Relaxed structures: amorphous Al80Si13B7 oxynitride with 50% N

A learned potential made each cell by melting and quenching, and DFT then relaxed it at 0 K.

A cell of the glass, with its volume free (Al34B3N27O27Si6), relaxed in r2SCAN+rVV10:
97
Lattice="10.1165 0 0 0 10.1165 0 0 0 10.1165" pbc="T T T"
N 7.227 0.918 0.002
N 9.811 4.44 0.219
B 0.764 5.53 0.284
Al 8.822 0.379 0.76
Si 5.284 4.416 0.754
Al 10.088 2.796 0.945
O 4.169 3.163 0.877
N 6.819 3.648 0.901
O 2.667 1.202 0.958
Al 3.234 6.678 1.093
N 8.386 6.734 1.075
Al 8.351 4.911 1.328
N 1.569 5.919 1.365
Al 5.439 9.053 1.394
N 4.877 5.843 1.536
O 8.653 1.935 1.978
Al 6.809 2.011 1.957
O 3.814 8.252 2.011
N 9.28 9.238 1.956
O 5.722 0.521 2.224
Al 2.794 2.644 2.164
Si 8.334 7.867 2.342
N 0.976 2.907 2.434
N 6.594 8.046 2.701
Al 1.126 4.817 2.822
O 2.988 4.311 2.969
N 9.176 4.628 2.966
Al 5.628 6.451 3.075
Al 9.45 2.837 3.363
Al 0.305 8.905 3.369
O 3.488 1.709 3.48
Si 3.493 8.239 3.669
N 6.39 2.437 3.783
Al 5.049 0.986 3.865
N 9.104 7.439 3.878
O 6.649 5.363 3.992
N 1.891 8.277 4.056
Al 8.459 5.684 4.228
Al 6.473 8.869 4.305
O 4.656 9.315 4.252
Al 3.252 5.212 4.43
N 4.263 6.853 4.435
N 1.394 5.377 4.729
O 9.919 9.923 4.752
B 6.964 1.756 4.946
Al 6.045 3.959 5.043
N 7.03 0.318 5.085
Al 3.334 2.393 5.09
N 9.469 2.638 5.14
O 4.203 3.945 5.23
Al 1.355 7.11 5.518
Al 9.031 8.459 5.473
Al 0.736 3.876 5.599
O 4.601 1.367 5.666
Al 0.311 1.17 5.803
O 8.35 5.238 5.931
N 7.232 8.172 5.908
N 1.826 2.343 5.982
O 7.015 2.653 6.018
Al 4.256 7.681 6.343
B 6.984 9.604 6.352
Al 8.544 3.454 6.591
O 5.966 4.859 6.645
O 2.701 6.897 6.722
N 0.155 7.907 6.703
Al 7.074 6.329 6.898
O 3.906 9.303 7.144
Al 4.949 0.835 7.262
O 10.061 0.418 7.374
N 0.246 4.002 7.362
O 5.454 7.094 7.474
N 6.561 10.103 7.579
Al 1.837 3.124 7.68
Al 4.863 4.098 7.799
O 3.073 4.446 7.926
Si 0.158 9.026 7.966
O 8.051 3.474 8.311
Al 2.462 6.102 8.299
N 5.166 2.371 8.439
N 8.006 6.28 8.493
Al 9.331 4.919 8.584
O 2.462 1.881 8.736
Al 3.4 8.903 8.82
O 1.603 9.3 8.944
O 0.876 6.054 9.081
Al 5.371 6.822 9.225
O 9.137 8.759 9.194
Si 6.329 9.847 9.226
Al 6.91 2.579 9.261
O 5.312 5.007 9.291
N 3.526 7.167 9.427
Si 8.109 7.457 9.664
N 4.629 10.024 9.723
Al 1.586 0.776 9.773
Al 3.988 1.745 9.828
N 6.51 8.25 9.918
O 0.002 1.32 10.111

A cell of the glass, with its volume free (Al36B3N27O28Si5), relaxed in r2SCAN+rVV10:
99
Lattice="10.2516 0 0 0 10.2516 0 0 0 10.2516" pbc="T T T"
Al 0.581 8.182 0.087
Al 4.893 5.516 0.223
N 9.081 1.173 0.324
O 5.64 1.768 0.295
Al 0.413 2.193 0.458
O 3.189 4.979 0.511
O 0.037 6.651 0.785
Al 2.702 0.146 0.962
N 2.252 1.918 1.019
Si 8.715 6.038 0.988
Al 1.52 5.443 1.175
O 1.359 9.235 1.208
O 5.928 4.683 1.35
O 7.705 7.266 1.284
Al 7.073 8.934 1.42
Al 5.837 1.608 2.036
O 10.169 2.25 2.221
O 8.572 9.583 2.209
Al 8.735 1.194 2.311
O 2.093 6.874 2.344
O 7.346 2.429 2.439
N 8.881 5.048 2.398
Al 7.104 4.247 2.543
O 3.244 9.838 2.564
N 6.007 10.07 2.557
Al 2.522 2.662 2.698
N 1.618 4.282 2.769
O 4.368 2.2 2.882
Al 2.026 8.58 2.902
Al 10.106 3.728 3.071
Al 3.883 0.689 3.744
Al 2.169 5.746 3.707
Al 8.922 8.891 3.801
O 9.19 1.104 4.134
Al 9.393 5.831 4.09
N 0.497 9.092 4.054
Si 6.097 9.471 4.164
N 2.251 1.599 4.289
N 6.66 4.689 4.292
O 8.377 7.215 4.318
O 5.837 7.88 4.284
O 3.649 5.563 4.529
Al 0.594 0.652 4.641
N 9.486 4.072 4.824
O 7.616 9.649 4.819
N 0.816 6.179 4.898
N 2.967 8.234 4.922
Al 4.981 4.575 5.02
Al 6.751 6.529 4.962
N 5.025 0.179 5.156
Al 1.218 7.943 5.284
Al 7.834 3.889 5.587
Al 8.334 0.778 5.818
Si 2.728 2.216 5.879
O 7.183 2.2 5.905
N 4.273 3.143 5.994
Al 0.534 4.641 6.043
Al 3.828 6.879 5.963
Al 3.625 9.491 6.142
Al 5.473 1.652 6.325
N 5.401 5.993 6.264
N 10.206 0.707 6.44
N 1.473 3.136 6.59
N 2.996 0.807 6.795
N 7.843 5.415 6.807
O 1.032 8.28 7.003
O 2.823 5.771 7.209
B 8.972 6.262 7.232
O 8.856 7.646 7.223
O 8.065 9.993 7.325
Si 0.37 2.061 7.433
O 3.926 8.25 7.386
Al 9.85 9.316 7.384
Al 3.816 4.27 7.585
N 10.245 5.628 7.613
Si 6.354 5.793 7.679
Al 1.45 6.728 7.832
O 9.382 2.989 7.93
O 5.696 1.41 8.086
Al 7.729 8.635 8.417
Al 2.841 1.173 8.549
N 6.65 7.198 8.545
N 5.441 4.656 8.656
O 1.069 1.462 8.84
N 3.528 2.888 8.806
Al 9.718 4.405 8.971
Al 5.36 2.872 9.164
Al 3.568 8.245 9.162
N 9.589 9.124 9.302
O 1.913 7.5 9.351
Al 5.436 0.308 9.515
B 5.933 7.801 9.6
N 3.608 10.078 9.619
B 9.312 0.064 9.931
O 8.44 5.18 9.897
N 6.566 9.19 9.879
Al 2.537 3.431 10.179
N 0.776 4.014 10.2
N 4.741 7.319 10.205

A cell of the glass, with its volume free (Al35B3N28O27Si6), relaxed in r2SCAN+rVV10:
99
Lattice="10.0528 0 0 0 10.0528 0 0 0 10.0528" pbc="T T T"
Al 6.235 2.763 0.041
Si 8.81 2.491 0.133
Al 7.384 5.519 0.318
O 2.043 9.309 0.286
Al 7.483 9.812 0.457
Al 0.613 0.332 0.608
Al 9.356 7.732 0.801
O 3.984 7.158 0.965
N 1.641 4.032 1.217
N 5.657 9.528 1.194
Si 4.95 1.091 1.282
O 0.917 7.182 1.356
Al 2.487 8.027 1.414
Al 3.422 3.559 1.541
N 3.468 1.673 1.845
N 9.053 2.712 1.843
N 6.104 2.374 1.914
Al 0.919 5.52 2.039
N 6.49 5.486 1.975
O 7.994 7.823 2.021
N 9.213 5.249 2.202
O 7.835 0.22 2.322
Al 0.887 2.578 2.333
Al 4.835 6.277 2.307
N 0.915 0.684 2.37
B 8.791 3.96 2.504
Al 6.684 9.012 2.824
N 4.047 4.677 2.882
Al 7.906 6.286 2.885
Al 5.822 3.978 2.97
Al 2.733 0.512 3.089
Al 7.718 1.818 3.07
N 2.884 8.589 3.082
O 7.905 3.701 3.603
O 1.716 6.086 3.571
N 5.292 7.649 3.558
B 4.257 8.711 3.614
N 1.482 3.239 3.878
Al 0.213 0.182 3.986
N 4.465 10.05 4.02
Al 2.595 4.647 4.091
Al 1.898 7.639 4.349
O 6.539 1.61 4.584
N 8.981 1.299 4.667
N 7.953 6.403 4.725
O 7.208 9.033 4.663
O 1.893 0.729 4.787
O 5.909 4.41 4.823
N 0.445 8.614 4.878
Al 6.465 7.474 5.028
Si 5.081 1.063 5.098
Al 7.65 4.628 5.142
O 4.121 2.36 5.292
Al 2.192 2.537 5.385
Al 7.488 0.416 5.635
Al 9.354 7.365 5.667
N 2.867 4.468 5.919
O 2.923 7.951 5.9
Al 4.644 3.95 6.018
Si 9.301 2.053 6.134
Al 1.913 9.56 6.13
O 0.405 6.132 6.32
O 8.345 3.424 6.367
O 5.72 0.454 6.547
O 0.789 2.303 6.622
O 5.874 7.354 6.702
O 3.1 0.734 7.009
O 8.53 0.89 7.121
Al 1.878 5.459 7.206
Al 4.13 7.469 7.164
N 8.593 7.992 7.302
N 5.631 4.038 7.548
O 7.934 5.71 7.488
N 1.006 9.744 7.748
Al 7.425 4.077 7.82
Al 4.557 0.348 7.984
Al 1.627 1.431 8.025
O 3.662 5.912 7.968
Si 7.133 7.262 8.014
Al 9.724 6.3 8.099
Al 9.276 9.493 8.118
O 0.639 4.701 8.366
O 1.352 7.051 8.453
N 3.999 8.682 8.508
N 2.704 2.728 8.736
Si 4.911 5.068 8.725
Al 2.091 8.598 8.718
O 6.767 8.662 9.05
N 6.034 6.337 9.229
B 3.966 2.687 9.288
N 4.893 1.52 9.462
Al 1.312 3.589 9.532
N 0.276 1.962 9.581
N 7.777 3.811 9.614
O 8.774 6.508 9.731
O 7.585 1.414 9.87
Al 5.172 8.116 9.905
N 4.552 3.918 9.998
N 9.257 9.349 10.023

A cell of the glass, with its volume free (Al34B3N27O27Si6), relaxed in r2SCAN+rVV10:
97
Lattice="10.2046 0 0 0 10.2046 0 0 0 10.2046" pbc="T T T"
Al 0.021 1.749 0.117
Al 5.533 8.433 0.095
N 8.695 2.89 0.244
O 7.242 8.116 0.249
N 6.269 2.158 0.546
O 2.071 4.654 0.518
O 1.413 7.653 0.637
Al 1.299 9.447 0.628
Al 8.537 9.355 0.633
B 7.658 1.928 0.669
Al 3.587 5.561 0.709
Al 8.079 6.541 0.833
N 3.788 2.247 1.146
O 8.082 0.725 1.25
O 9.714 5.629 1.31
Al 3.545 0.375 1.35
N 4.733 9.243 1.443
N 0.768 2.422 1.69
Si 0.347 7.033 1.712
O 9.189 7.986 1.657
Al 2.475 3.372 1.9
Al 9.765 3.83 1.991
Al 5.444 2.179 2.184
O 3.342 5.153 2.413
O 7.289 5.933 2.374
N 1.89 9.938 2.363
B 4.871 8.703 2.745
O 8.369 3.308 2.975
Al 1.291 1.326 3.053
O 5.532 3.635 3.219
N 1.105 7.211 3.242
O 0.695 4.538 3.407
O 3.705 8.138 3.392
N 4.948 1.103 3.497
Si 2.158 8.627 3.463
N 6.096 8.666 3.491
Al 2.15 5.671 3.584
Al 7.023 7.194 3.562
N 2.591 2.63 3.728
Al 7.028 4.447 3.651
Al 5.968 0.017 4.427
Al 8.492 2.141 4.437
Al 4.353 2.624 4.366
N 0.107 1.572 4.526
Al 1.077 3.206 4.527
O 8.536 7.345 4.683
O 7.621 0.62 4.925
N 6.326 6.014 4.913
N 1.638 8.956 5.067
O 7.639 3.544 5.202
Al 10.2 7.831 5.224
N 2.912 5.606 5.252
Al 0.757 0.266 5.786
Al 4.64 6.087 5.816
Si 7.433 6.918 5.948
O 5.066 0.076 6.1
N 4.985 3.029 6.051
O 0.836 3.813 6.13
Al 2.296 7.792 6.412
Al 6.669 4.214 6.547
Si 1.77 5.202 6.46
N 0.712 6.57 6.453
O 4.067 7.681 6.456
Al 7.997 9.89 6.461
N 6.978 8.355 6.643
N 9.732 9.3 6.574
O 8.111 5.788 6.872
O 1.705 1.183 6.975
Al 5.294 8.802 7.022
Al 5.333 1.535 7.074
O 9.154 1.832 7.21
Al 0.509 2.582 7.434
N 5.342 5.289 7.385
O 7.051 0.943 7.517
Al 4.089 3.863 7.487
B 7.884 2.069 7.645
Al 9.598 6.157 7.782
N 2.517 4.739 7.881
O 1.941 8.417 8.042
N 7.32 3.3 8.062
Al 0.104 8.878 8.333
N 4.255 2.165 8.497
N 9.843 4.584 8.635
Al 2.552 1.273 8.667
O 4.942 9.099 8.707
O 9.456 7.468 8.895
N 1.208 2.425 9.109
Al 5.592 5.667 9.13
Si 8.334 4.049 9.216
Al 1.356 4.243 9.215
Al 3.288 8.446 9.234
O 7.37 5.404 9.768
N 10.021 10.023 9.885
N 2.714 10.104 9.905
Si 4.827 2.671 10.048
N 4.401 6.929 9.954
O 4.746 4.362 10.053

A cell of the glass, with its volume free (Al36B4N28O28Si5), relaxed in r2SCAN+rVV10:
101
Lattice="10.3724 0 0 0 10.3724 0 0 0 10.3724" pbc="T T T"
Si 8.902 3.462 0.178
Al 0.428 10.152 0.222
N 2.968 5.39 0.254
O 10.152 4.577 0.456
Al 5.921 3.153 0.592
N 7.422 4.266 0.571
B 10.325 7.633 0.56
N 9.569 8.874 0.595
Si 7.898 8.689 0.842
N 7.618 7.009 1.045
O 4.588 8.816 1.018
O 6.657 1.611 1.106
Al 5.885 10.265 1.072
N 4.023 1.064 1.204
O 9.311 2.317 1.336
Al 0.855 2.437 1.384
Al 3.194 9.776 1.461
O 0.952 0.659 1.752
N 0.433 6.978 1.797
Al 3.103 4.638 1.898
N 4.629 3.447 1.977
Al 7.453 5.581 2.106
N 7.419 9.753 2.145
B 4.401 2.017 2.169
Al 0.133 5.184 2.153
Al 7.922 1.389 2.516
N 1.434 3.848 2.506
O 8.924 5.099 2.942
B 0.296 7.615 3.058
O 6.239 5.219 3.291
O 3.316 5.758 3.306
N 2.918 9.654 3.305
Al 1.088 10.333 3.436
O 4.821 1.66 3.494
O 7.324 2.923 3.497
N 10.368 8.888 3.519
Al 5.647 3.437 3.567
Al 8.556 9.34 3.624
O 5.21 7.625 3.834
N 8.652 0.695 4.099
Al 3.471 0.823 4.232
Al 1.248 3.183 4.243
Al 4.9 5.913 4.227
O 0.39 6.524 4.15
Al 8.552 4.019 4.294
Al 3.745 8.451 4.399
N 1.792 1.435 4.476
Al 2.099 6.106 4.582
N 9.933 3.006 4.674
O 4.754 4.053 4.938
N 8.019 8.071 4.935
Si 9.337 1.59 5.327
O 1.873 4.516 5.295
Al 9.37 6.766 5.326
Al 6.193 7.924 5.323
O 5.024 9.369 5.499
N 2.864 7.37 5.565
O 8.605 5.162 5.729
O 3.726 0.846 6.013
N 5.478 6.381 6.121
B 4.844 0.091 6.368
N 10.316 0.639 6.438
Al 1.816 1.105 6.399
O 8.36 2.315 6.583
Al 5.053 4.565 6.553
Al 8.37 8.701 6.633
Al 2.046 4.402 7.024
N 9.929 7.728 7.013
Al 3.821 6.982 7.077
O 5.701 0.386 7.32
O 1.719 2.652 7.329
O 6.841 8.106 7.321
Al 8.285 4.019 7.391
O 6.532 4.287 7.402
Al 0.29 9.508 7.526
O 2.004 9.827 7.501
N 3.623 5.086 7.598
Al 6.637 6.252 7.63
O 8.2 10.12 7.659
Al 9.144 1.244 7.916
N 0.713 5.011 8.157
Si 9.971 6.455 8.286
Al 6.606 9.649 8.274
N 8.367 5.807 8.384
N 3.974 8.232 8.502
Al 0.689 3.11 8.763
Si 3.016 9.578 8.802
O 3.736 0.624 8.938
N 9.154 2.897 8.918
O 10.304 0.232 8.974
N 5.702 6.209 9.321
Al 4.228 5.004 9.369
O 4.719 3.236 9.657
N 0.34 7.061 9.682
Al 1.342 5.555 9.917
Al 5.142 7.897 9.943
Al 3.416 1.964 9.98
Al 7.388 5.898 9.989
N 6.645 9.224 10.009
N 1.674 2.513 10.144
O 2.131 9.504 10.308

A cell of the glass, with its volume free (Al35B3N28O27Si6), relaxed in r2SCAN+rVV10:
99
Lattice="10.0394 0 0 0 10.0394 0 0 0 10.0394" pbc="T T T"
Al 6.548 2.456 0.102
N 9.795 1.555 0.189
O 3.465 7.607 0.236
Al 1.559 2.108 0.311
Al 4.058 0.829 0.362
N 3.617 4.886 0.435
Si 1.942 4.769 0.473
Al 7.524 5.547 0.496
Si 4.494 6.353 0.641
N 7.699 3.696 0.801
O 1.4 6.268 0.971
O 2.436 0.702 1.175
N 5.207 9.527 1.345
N 5.18 2.119 1.366
Al 9.468 7.647 1.448
Al 9.081 0.662 1.735
O 1.582 3.561 1.656
O 8.414 9.042 1.794
N 8.245 6.4 2.023
N 5.063 6.75 2.225
O 7.552 1.373 2.333
B 4.696 2.996 2.37
Al 7.224 3.153 2.46
Al 2.17 6.946 2.532
Si 4.738 8.392 2.571
Al 6.04 0.535 2.666
Al 1.966 0.242 2.81
O 0.635 7.894 2.759
O 5.591 3.999 2.873
N 0.318 1.1 2.956
O 3.531 2.849 3.127
N 3.068 8.514 3.08
Si 2.234 3.884 3.2
N 2.823 5.426 3.267
Al 7.478 7.829 3.314
Al 4.668 5.486 3.537
Al 8.537 5.327 3.583
N 8.429 3.455 3.746
N 5.987 8.908 3.703
Si 9.819 2.353 3.966
O 5.724 1.525 4.186
O 2.712 0.647 4.336
N 1.052 3.504 4.388
O 7.277 6.264 4.433
Al 0.06 7.678 4.417
N 10.024 5.86 4.571
N 8.521 8.504 4.796
Al 2.848 8.853 4.946
Al 4.187 1.084 5.112
B 0.503 4.686 5.143
Al 7.278 2.02 5.181
O 4.655 5.357 5.319
N 9.153 1.63 5.416
O 0.966 8.919 5.435
Al 6.078 9.143 5.587
O 2.551 7.191 5.807
Al 9.369 9.851 5.771
N 4.285 9.46 5.946
O 6.614 3.404 6.013
Al 7.993 6.887 6.017
Al 4.907 3.858 6.247
O 6.739 0.684 6.375
O 4.123 2.251 6.384
O 0.354 4.368 6.54
Al 3.596 6.087 6.712
O 6.728 7.969 6.688
Al 0.025 2.575 6.79
Al 1.249 7.713 6.938
O 7.156 5.619 7.233
N 9.53 7.091 7.201
N 1.432 1.56 7.392
N 3.659 4.433 7.521
Al 7.305 3.899 7.598
Al 2.885 2.675 7.726
O 4.471 7.279 7.717
Al 3.878 9.021 7.702
B 1.122 0.227 7.802
N 9.562 9.979 7.785
Al 5.974 1.229 7.919
N 8.737 2.786 8.073
Al 0.211 5.473 8.104
Al 6.233 6.934 8.107
N 1.983 9.082 8.09
O 1.75 6.448 8.215
N 5.887 3.069 8.537
Al 8.996 8.277 8.516
N 4.857 0.053 8.804
Si 8.851 1.198 8.829
Al 4.67 4.385 9.07
O 7.318 8.084 9.176
N 1.016 4.002 9.323
O 8.853 5.342 9.292
N 7.273 0.869 9.385
O 3.145 2.176 9.423
Al 1.848 7.671 9.532
N 5.84 5.89 9.667
Al 9.277 3.566 9.787
O 0.095 8.107 9.91
Al 6.296 9.398 9.865
